Relaxed structures from a DFT study of interstitial O next to interstitial O in HfO2 (Pca21)

They can include metastable forms and reference structures, such as a clean host or a free molecule. Learned potentials proposed many of the starting structures, and made any amorphous part.

A periodic cell (Hf48O98, charge -2), relaxed in DD-r2SCAN (21.2% exact exchange):
146
Lattice="-5.2256 -10.0338 5.043 -5.2256 5.0169 -10.086 5.2256 -5.0169 -10.086" pbc="T T T"
Hf -0.178 -1.12 -17.648
O -1.433 -4.99 -16.407
O -1.439 0.119 -16.39
O -0.725 -2.237 -15.862
Hf 0.107 -3.93 -15.133
Hf -2.455 -1.187 -15.12
Hf -2.754 -6.248 -14.93
O -4.392 -7.271 -14.109
O -3.833 -0.17 -13.884
O -1.229 0.206 -13.889
O -3.844 -4.984 -13.783
O -1.272 -4.828 -13.84
O 0.658 -2.894 -13.305
O -4.514 -2.772 -13.3
O -1.909 -2.126 -13.305
O -2.075 -7.091 -12.94
Hf -0.199 -6.199 -12.581
Hf -2.745 -3.803 -12.562
Hf 2.422 -3.85 -12.616
Hf -0.155 -1.155 -12.623
Hf -2.772 1.168 -12.615
Hf -5.337 -6.359 -12.517
Hf -2.85 -8.878 -12.433
O -4.789 -8.305 -12.104
O 1.22 -5.229 -11.355
O 3.809 -4.849 -11.391
O -3.996 -0.186 -11.358
O -1.387 0.192 -11.359
O -3.939 -10.441 -11.297
O -1.373 -9.853 -11.331
O -3.955 -5.278 -11.306
O -1.356 -4.798 -11.317
O -3.304 -2.862 -10.779
O 1.887 -2.873 -10.785
O -5.911 -2.151 -10.822
O -0.702 -2.15 -10.778
O -3.3 2.157 -10.786
O -0.615 -7.119 -10.67
O -5.898 -7.028 -10.461
O -3.097 -8.054 -10.377
Hf -2.453 -11.252 -10.08
Hf 0.183 -8.867 -10.064
Hf -5.025 -8.843 -10.108
Hf 2.784 -6.185 -10.088
Hf -5.05 -3.87 -10.106
Hf 0.169 -3.854 -10.087
Hf -2.432 -1.165 -10.084
Hf -5.045 1.212 -10.116
Hf -2.411 -6.194 -10.035
O 4.015 -4.794 -8.873
O -3.825 -0.145 -8.858
O -6.459 0.268 -8.874
O -3.854 -10.27 -8.81
O -1.218 -9.857 -8.829
O -3.838 -5.213 -8.802
O 1.392 -5.218 -8.831
O -6.432 -4.792 -8.818
O -1.23 -4.811 -8.809
O -1.22 0.191 -8.838
O -4.481 -2.812 -8.364
O -7.121 -2.149 -8.427
O -1.938 -12.214 -8.307
O 3.302 -7.16 -8.26
O -4.525 2.203 -8.289
O 0.69 -7.897 -8.23
O -7.213 -7.125 -8.18
O 0.697 -2.877 -8.249
O -1.921 -2.149 -8.248
O -4.581 -7.931 -8.141
O -1.926 -7.119 -8.14
Hf -5.395 -1.091 -7.727
Hf -0.18 -11.211 -7.582
Hf -2.797 -8.866 -7.596
Hf -5.421 -6.205 -7.556
Hf -0.161 -6.184 -7.553
Hf 2.45 -3.87 -7.567
Hf -7.95 -3.824 -7.625
Hf -0.167 -1.171 -7.572
Hf 2.455 -8.875 -7.52
Hf -2.808 -3.846 -7.548
Hf -2.793 1.181 -7.543
O -3.994 -10.248 -6.301
O -1.413 -9.829 -6.316
O -9.241 -5.219 -6.327
O -3.999 -5.244 -6.305
O 1.211 -5.205 -6.305
O -6.654 -4.908 -6.291
O -1.387 -4.8 -6.305
O -5.807 -2.535 -6.302
O -4.05 -0.261 -6.335
O -1.402 0.173 -6.329
O 1.14 -10.231 -6.246
O -8.484 -2.846 -5.98
O -0.83 -12.273 -5.94
O -3.283 -7.909 -5.71
O 1.911 -7.889 -5.744
O -5.918 -7.175 -5.688
O -0.668 -7.13 -5.71
O -3.294 -2.905 -5.661
O 1.946 -2.866 -5.743
O -0.683 -2.142 -5.733
O -3.307 2.045 -5.698
Hf 0.186 -13.852 -5.142
Hf -2.424 -11.2 -5.056
Hf -2.428 -6.199 -5.06
Hf -5.044 -8.869 -5.049
Hf 0.131 -8.844 -4.991
Hf -7.695 -6.171 -5.024
Hf 0.168 -3.846 -5.047
O -6.08 -2.164 -4.957
Hf -2.455 -1.175 -5.05
Hf -5.03 -3.958 -4.946
O -3.837 -10.259 -3.789
O -1.231 -9.877 -3.798
O -3.821 -5.25 -3.77
O -9.072 -5.085 -3.787
O -6.457 -4.852 -3.751
O -1.231 -4.812 -3.796
O -3.86 -0.234 -3.789
O -1.233 0.191 -3.813
O -1.888 -12.218 -3.202
O -4.539 -7.906 -3.22
O -7.168 -7.171 -3.195
O -1.914 -7.182 -3.239
O 0.676 -2.866 -3.221
O -1.936 -2.148 -3.219
O -4.558 -2.942 -3.071
Hf -2.758 -8.898 -2.546
Hf -5.402 -6.21 -2.507
Hf -0.172 -6.158 -2.529
Hf -2.775 -3.841 -2.503
Hf -0.174 -1.154 -2.543
O -4.002 -10.236 -1.278
O -1.38 -9.851 -1.279
O -4.009 -5.226 -1.255
O -1.383 -4.808 -1.276
O -3.31 -7.884 -0.752
O -5.937 -7.201 -0.729
O -3.267 -2.891 -0.659
O -0.69 -2.137 -0.719
Hf -2.456 -11.191 0.025
Hf -5.052 -8.875 -0.022
Hf -2.456 -6.188 -0.047
O -3.848 -10.217 1.249
O -3.811 -5.205 1.279
O -4.522 -7.862 1.734

A periodic cell (Hf48O98, charge +2), relaxed in r2SCAN:
146
Lattice="-5.2462 -10.0603 5.0588 -5.2462 5.0301 -10.1176 5.2462 -5.0301 -10.1176" pbc="T T T"
Hf -0.169 -1.161 -17.722
O -1.4 -4.827 -16.415
O -1.389 0.205 -16.434
O -0.682 -2.149 -15.887
Hf -2.477 -6.22 -15.15
Hf -2.419 -1.202 -15.188
Hf 0.165 -3.802 -15.13
O -3.879 -5.243 -13.927
O -1.254 -4.795 -13.901
O -3.833 -0.236 -13.888
O -1.232 0.218 -13.905
O -4.55 -7.914 -13.35
O -4.576 -2.883 -13.382
O -1.915 -2.163 -13.385
O -1.934 -7.171 -13.29
O 0.699 -2.832 -13.326
Hf -5.441 -6.233 -12.684
Hf -2.823 -3.841 -12.693
Hf -2.811 -8.892 -12.634
Hf -0.257 -6.053 -12.57
Hf 2.455 -3.778 -12.551
Hf -0.184 -1.142 -12.641
Hf -2.786 1.175 -12.633
O -4.018 -10.273 -11.381
O -1.386 -9.871 -11.4
O -4.02 -5.298 -11.425
O -1.443 -4.812 -11.365
O 3.843 -4.826 -11.354
O -4.051 -0.193 -11.357
O -1.421 0.209 -11.368
O 1.185 -5.18 -11.316
O -3.357 -2.864 -10.956
O -5.986 -2.22 -10.885
O -0.705 -2.145 -10.868
O -3.323 -7.931 -10.809
O -5.966 -7.208 -10.833
O -0.702 -7.207 -10.849
O 1.919 -2.835 -10.785
O -3.319 2.163 -10.836
Hf -5.106 -3.958 -10.27
Hf -2.45 -11.215 -10.11
Hf -5.085 -8.902 -10.123
Hf 0.186 -8.912 -10.138
Hf -2.461 -6.248 -10.127
Hf 2.791 -6.21 -10.111
Hf 0.164 -3.796 -10.079
Hf -2.502 -1.205 -10.126
Hf -5.063 1.169 -10.065
O -3.848 -10.239 -8.855
O -1.218 -9.856 -8.868
O -3.826 -5.136 -8.887
O -1.144 -4.929 -8.884
O -6.427 -4.814 -8.876
O -1.224 0.19 -8.859
O 1.431 -5.229 -8.821
O 4.023 -4.826 -8.843
O -4.552 -2.54 -8.794
O -3.795 -0.133 -8.792
O -6.466 0.194 -8.843
O -1.831 -2.278 -8.479
O -1.933 -12.191 -8.27
O -4.534 -7.861 -8.315
O 0.712 -7.941 -8.316
O -7.152 -7.178 -8.279
O -1.926 -7.185 -8.285
O 3.317 -7.197 -8.283
O 0.711 -2.865 -8.274
O -7.149 -2.153 -8.235
O -4.534 2.165 -8.248
Hf -2.549 -3.986 -7.656
Hf -0.151 -1.115 -7.679
Hf -0.162 -11.223 -7.6
Hf -2.793 -8.889 -7.597
Hf 2.462 -8.906 -7.595
Hf -0.107 -6.271 -7.588
Hf -5.393 -6.189 -7.607
Hf 2.471 -3.868 -7.592
Hf -8.06 -3.841 -7.602
Hf -5.445 -1.106 -7.462
Hf -2.771 1.18 -7.543
O -4.362 -2.917 -7.396
O -6.673 -4.864 -6.363
O 1.231 -10.27 -6.34
O -4.029 -10.233 -6.327
O -1.394 -9.854 -6.343
O 1.281 -5.287 -6.309
O -9.26 -5.211 -6.304
O -3.925 -5.153 -6.303
O -1.3 -4.907 -6.334
O -1.373 0.148 -6.303
O -4.021 -0.201 -6.207
O -2.158 -2.591 -6.024
O -0.7 -12.216 -5.77
O -3.33 -7.892 -5.766
O 1.932 -7.918 -5.772
O -0.695 -7.215 -5.758
O -5.915 -7.144 -5.758
O -8.57 -2.878 -5.757
O 1.86 -2.871 -5.751
O -0.737 -2.297 -5.835
O -3.298 2.144 -5.706
O -5.976 -2.162 -5.636
Hf 0.159 -13.918 -5.055
Hf -2.437 -11.195 -5.07
Hf -5.096 -8.873 -5.071
Hf 0.171 -8.91 -5.08
Hf -7.738 -6.226 -5.055
Hf -5.245 -3.997 -5.109
Hf -2.458 -6.227 -5.047
Hf 0.266 -4.017 -5.01
Hf -2.483 -0.976 -4.826
O -3.687 -2.783 -4.403
O -3.857 -10.261 -3.807
O -1.242 -9.856 -3.808
O -3.915 -5.267 -3.782
O -9.101 -5.236 -3.79
O -6.514 -4.842 -3.799
O -1.232 -4.836 -3.788
O -1.206 0.241 -3.75
O -3.896 -0.138 -3.665
O -1.934 -12.227 -3.256
O 0.712 -2.878 -3.254
O -4.568 -7.937 -3.214
O -7.17 -7.205 -3.244
O -1.953 -7.186 -3.234
O -4.594 -2.843 -3.239
O -1.873 -2.085 -3.055
Hf -2.803 -8.886 -2.536
Hf -5.415 -6.225 -2.523
Hf -0.175 -6.236 -2.5
Hf -2.747 -3.893 -2.529
Hf -0.127 -1.189 -2.467
O -4.046 -10.301 -1.269
O -1.428 -9.906 -1.296
O -4.004 -5.233 -1.276
O -1.403 -4.842 -1.255
O -3.316 -7.922 -0.694
O -5.943 -7.201 -0.7
O -3.325 -2.865 -0.736
O -0.651 -2.143 -0.625
Hf -2.46 -11.256 0.009
Hf -5.059 -8.889 -0.009
Hf -2.434 -6.22 0.02
O -3.839 -5.246 1.249
O -3.837 -10.26 1.265
O -4.545 -7.895 1.816

A periodic cell (Hf48O98), relaxed in r2SCAN:
146
Lattice="-5.2462 -10.0603 5.0588 -5.2462 5.0301 -10.1176 5.2462 -5.0301 -10.1176" pbc="T T T"
Hf -0.192 -1.159 -17.694
O -1.413 -4.823 -16.433
O -1.43 0.176 -16.425
O -0.716 -2.161 -15.857
Hf -2.464 -6.186 -15.173
Hf 0.17 -3.861 -15.18
Hf -2.504 -1.21 -15.166
O -3.819 -5.052 -13.942
O -1.183 -4.852 -13.903
O -3.795 -0.113 -13.867
O -1.213 0.181 -13.9
O -4.53 -7.851 -13.382
O -1.94 -7.163 -13.334
O 0.675 -2.882 -13.337
O -1.984 -2.175 -13.336
Hf -2.793 -8.881 -12.653
Hf -5.39 -6.179 -12.652
Hf -0.135 -6.233 -12.653
Hf -2.659 -3.919 -12.576
Hf 2.449 -3.87 -12.647
Hf -0.165 -1.166 -12.645
Hf -2.744 1.205 -12.62
O -4.508 -2.896 -12.541
O -4.035 -10.261 -11.389
O -1.398 -9.875 -11.407
O -3.965 -5.274 -11.393
O 1.234 -5.238 -11.378
O -1.332 -4.867 -11.374
O 3.84 -4.831 -11.376
O -1.364 0.213 -11.366
O -3.931 -0.156 -11.306
O -3.32 -7.93 -10.824
O -5.948 -7.198 -10.839
O -0.695 -7.219 -10.846
O 1.934 -2.873 -10.821
O -0.685 -2.163 -10.825
O -3.31 2.191 -10.797
O -3.188 -2.971 -10.589
O -5.835 -1.995 -10.518
Hf 0.182 -8.91 -10.15
Hf -2.456 -11.225 -10.131
Hf -5.096 -8.902 -10.128
Hf -2.454 -6.226 -10.133
Hf 2.797 -6.212 -10.12
Hf 0.195 -3.858 -10.115
Hf -5.046 -3.832 -10.115
Hf -2.418 -1.161 -10.075
Hf -5.057 1.222 -10.058
O -3.851 -10.266 -8.86
O -1.228 -9.863 -8.88
O -3.863 -5.238 -8.876
O 1.422 -5.211 -8.85
O -6.467 -4.815 -8.859
O -1.225 -4.827 -8.886
O 4.028 -4.812 -8.838
O -3.84 -0.188 -8.819
O -6.486 0.228 -8.842
O -1.219 0.199 -8.845
O 0.707 -7.897 -8.365
O -1.948 -12.232 -8.31
O -4.574 -7.896 -8.338
O -7.169 -7.173 -8.299
O -1.943 -7.181 -8.34
O 3.322 -7.189 -8.303
O 0.692 -2.87 -8.283
O -4.581 -2.895 -8.215
O -7.231 -2.115 -8.21
O -1.921 -2.118 -8.235
O -4.553 2.168 -8.248
Hf -2.8 -3.832 -7.652
Hf -0.194 -11.262 -7.628
Hf -2.82 -8.874 -7.627
Hf 2.45 -8.896 -7.621
Hf -5.416 -6.193 -7.609
Hf -0.155 -6.197 -7.644
Hf -8.048 -3.855 -7.589
Hf 2.458 -3.851 -7.569
Hf -5.435 -1.164 -7.596
Hf -0.168 -1.175 -7.575
Hf -2.786 1.172 -7.565
O 1.212 -10.303 -6.372
O -1.445 -9.892 -6.368
O -4.032 -5.187 -6.386
O -1.37 -4.763 -6.391
O -4.026 -10.252 -6.325
O -9.267 -5.218 -6.318
O 1.199 -5.236 -6.3
O -6.644 -4.824 -6.336
O -4.03 -0.203 -6.314
O -1.399 0.197 -6.31
O -0.758 -7.229 -5.964
O 1.899 -7.905 -5.862
O -3.394 -7.843 -5.886
O -0.703 -12.219 -5.773
O -5.946 -7.174 -5.754
O -3.299 -2.889 -5.751
O -8.553 -2.875 -5.738
O 1.925 -2.87 -5.74
O -5.939 -2.134 -5.732
O -0.671 -2.143 -5.73
O -3.319 2.155 -5.746
Hf -2.488 -6.11 -5.261
Hf 0.088 -8.949 -5.232
Hf 0.169 -13.911 -5.064
Hf -7.698 -6.171 -5.051
Hf -5.085 -3.844 -5.086
Hf -2.45 -1.189 -5.056
Hf -2.455 -11.244 -5.049
Hf -5.064 -8.875 -5.05
Hf 0.176 -3.853 -5.041
O -3.847 -5.273 -3.85
O -3.851 -10.272 -3.798
O -1.166 -9.914 -3.821
O -2.191 -7.535 -3.81
O 0.411 -7.504 -3.78
O -9.101 -5.212 -3.787
O -1.248 -4.939 -3.838
O -6.469 -4.815 -3.806
O -3.832 -0.213 -3.787
O -1.234 0.177 -3.775
O -1.932 -12.217 -3.214
O -7.192 -7.175 -3.22
O -4.546 -2.905 -3.247
O 0.678 -2.892 -3.178
O -1.915 -2.198 -3.235
O -4.617 -7.96 -3.123
Hf -2.797 -3.896 -2.567
O -1.881 -7.122 -2.45
Hf -5.422 -6.209 -2.543
Hf -0.167 -1.174 -2.514
Hf -2.851 -8.966 -2.427
Hf -0.09 -6.008 -2.384
O -1.368 -9.854 -1.253
O -3.995 -5.252 -1.297
O -1.341 -4.73 -1.256
O -4.022 -10.286 -1.245
O -5.93 -7.18 -0.676
O -3.311 -2.874 -0.745
O -0.67 -2.118 -0.657
O -3.31 -7.985 -0.528
Hf -2.438 -11.23 0.01
Hf -5.103 -8.897 0.034
Hf -2.441 -6.215 0.013
O -3.862 -5.248 1.235
O -3.855 -10.29 1.278
O -4.597 -7.949 1.879

A periodic cell (Hf48O98, charge -2), relaxed in r2SCAN:
146
Lattice="-5.2462 -10.0603 5.0588 -5.2462 5.0301 -10.1176 5.2462 -5.0301 -10.1176" pbc="T T T"
Hf -0.178 -1.121 -17.706
O -1.445 -5.006 -16.456
O -1.447 0.123 -16.441
O -0.726 -2.244 -15.911
Hf 0.107 -3.94 -15.183
Hf -2.464 -1.19 -15.171
Hf -2.766 -6.265 -14.982
O -4.413 -7.289 -14.156
O -1.272 -4.838 -13.881
O -3.844 -0.172 -13.926
O -1.23 0.209 -13.931
O -3.855 -4.997 -13.824
O 0.659 -2.901 -13.347
O -4.534 -2.78 -13.339
O -1.919 -2.131 -13.347
O -2.081 -7.113 -12.984
Hf 2.43 -3.859 -12.658
Hf -0.156 -1.157 -12.666
Hf -2.783 1.171 -12.658
Hf -5.359 -6.376 -12.557
Hf -0.199 -6.213 -12.623
Hf -2.754 -3.81 -12.602
Hf -2.86 -8.902 -12.474
O -4.805 -8.326 -12.143
O -1.383 -9.878 -11.364
O 1.22 -5.244 -11.388
O 3.819 -4.86 -11.425
O -1.365 -4.809 -11.351
O -4.015 -0.189 -11.392
O -1.396 0.194 -11.393
O -3.958 -10.471 -11.329
O -3.974 -5.296 -11.338
O -5.932 -2.157 -10.855
O -3.315 -2.869 -10.81
O 1.896 -2.88 -10.818
O -0.704 -2.156 -10.811
O -3.31 2.163 -10.82
O -0.619 -7.14 -10.705
O -5.923 -7.051 -10.494
O -3.11 -8.072 -10.407
Hf -2.462 -11.283 -10.115
Hf -5.042 -8.867 -10.139
Hf 0.184 -8.89 -10.097
Hf -2.42 -6.209 -10.066
Hf 2.795 -6.202 -10.121
Hf -5.069 -3.88 -10.14
Hf 0.171 -3.864 -10.121
Hf -2.44 -1.167 -10.118
Hf -5.063 1.215 -10.15
O -1.219 -9.88 -8.854
O 1.402 -5.233 -8.857
O 4.036 -4.803 -8.9
O -3.836 -0.146 -8.883
O -1.22 0.193 -8.864
O -6.481 0.275 -8.9
O -3.866 -10.298 -8.836
O -3.849 -5.227 -8.827
O -6.452 -4.802 -8.843
O -1.23 -4.822 -8.834
O -7.154 -2.152 -8.455
O -4.503 -2.819 -8.388
O -1.949 -12.246 -8.333
O 0.692 -7.916 -8.255
O 3.313 -7.177 -8.284
O 0.698 -2.884 -8.274
O -1.93 -2.155 -8.273
O -4.544 2.211 -8.315
O -4.599 -7.949 -8.165
O -7.241 -7.146 -8.207
O -1.934 -7.138 -8.163
Hf -5.416 -1.091 -7.753
Hf -7.98 -3.832 -7.651
Hf -0.181 -11.241 -7.609
Hf -2.809 -8.889 -7.621
Hf -5.444 -6.22 -7.58
Hf -0.162 -6.2 -7.579
Hf -2.82 -3.856 -7.572
Hf 2.459 -3.879 -7.593
Hf -0.169 -1.173 -7.598
Hf -2.805 1.185 -7.568
Hf 2.465 -8.897 -7.546
O -4.072 -0.263 -6.352
O -4.013 -10.277 -6.32
O 1.138 -10.259 -6.264
O -1.424 -9.852 -6.333
O -4.019 -5.261 -6.322
O -9.282 -5.236 -6.345
O 1.213 -5.221 -6.323
O -6.687 -4.923 -6.309
O -1.396 -4.81 -6.323
O -5.823 -2.553 -6.336
O -1.412 0.175 -6.348
O -0.833 -12.305 -5.96
O -8.519 -2.853 -6.001
O 1.921 -7.91 -5.761
O 1.954 -2.872 -5.761
O -0.684 -2.148 -5.75
O -3.295 -7.929 -5.727
O -5.941 -7.196 -5.704
O -0.668 -7.149 -5.727
O -3.305 -2.912 -5.677
O -3.319 2.05 -5.716
Hf 0.186 -13.89 -5.162
Hf -2.433 -11.228 -5.075
Hf -5.063 -8.892 -5.066
Hf -2.436 -6.216 -5.078
Hf 0.169 -3.856 -5.065
Hf -2.465 -1.178 -5.067
Hf 0.131 -8.868 -5.008
Hf -7.726 -6.188 -5.04
Hf -5.047 -3.97 -4.959
O -6.113 -2.178 -4.962
O -3.848 -10.289 -3.799
O -1.231 -9.902 -3.808
O -3.83 -5.265 -3.779
O -9.103 -5.098 -3.798
O -6.477 -4.866 -3.76
O -1.232 -4.823 -3.806
O -3.871 -0.235 -3.798
O -1.233 0.194 -3.824
O -1.897 -12.251 -3.211
O -4.558 -7.926 -3.23
O -7.197 -7.192 -3.203
O -1.924 -7.202 -3.249
O 0.678 -2.872 -3.231
O -1.944 -2.154 -3.228
O -4.575 -2.947 -3.079
Hf -2.769 -8.922 -2.557
Hf -0.175 -1.157 -2.554
Hf -5.423 -6.228 -2.517
Hf -0.174 -6.173 -2.539
Hf -2.786 -3.85 -2.513
O -4.022 -10.264 -1.281
O -1.389 -9.875 -1.281
O -4.03 -5.241 -1.256
O -1.392 -4.819 -1.278
O -3.322 -7.904 -0.756
O -5.959 -7.221 -0.731
O -3.279 -2.897 -0.661
O -0.691 -2.144 -0.721
Hf -2.465 -6.204 -0.05
Hf -2.465 -11.221 0.023
Hf -5.07 -8.899 -0.025
O -3.858 -10.244 1.255
O -3.821 -5.219 1.286
O -4.542 -7.881 1.737
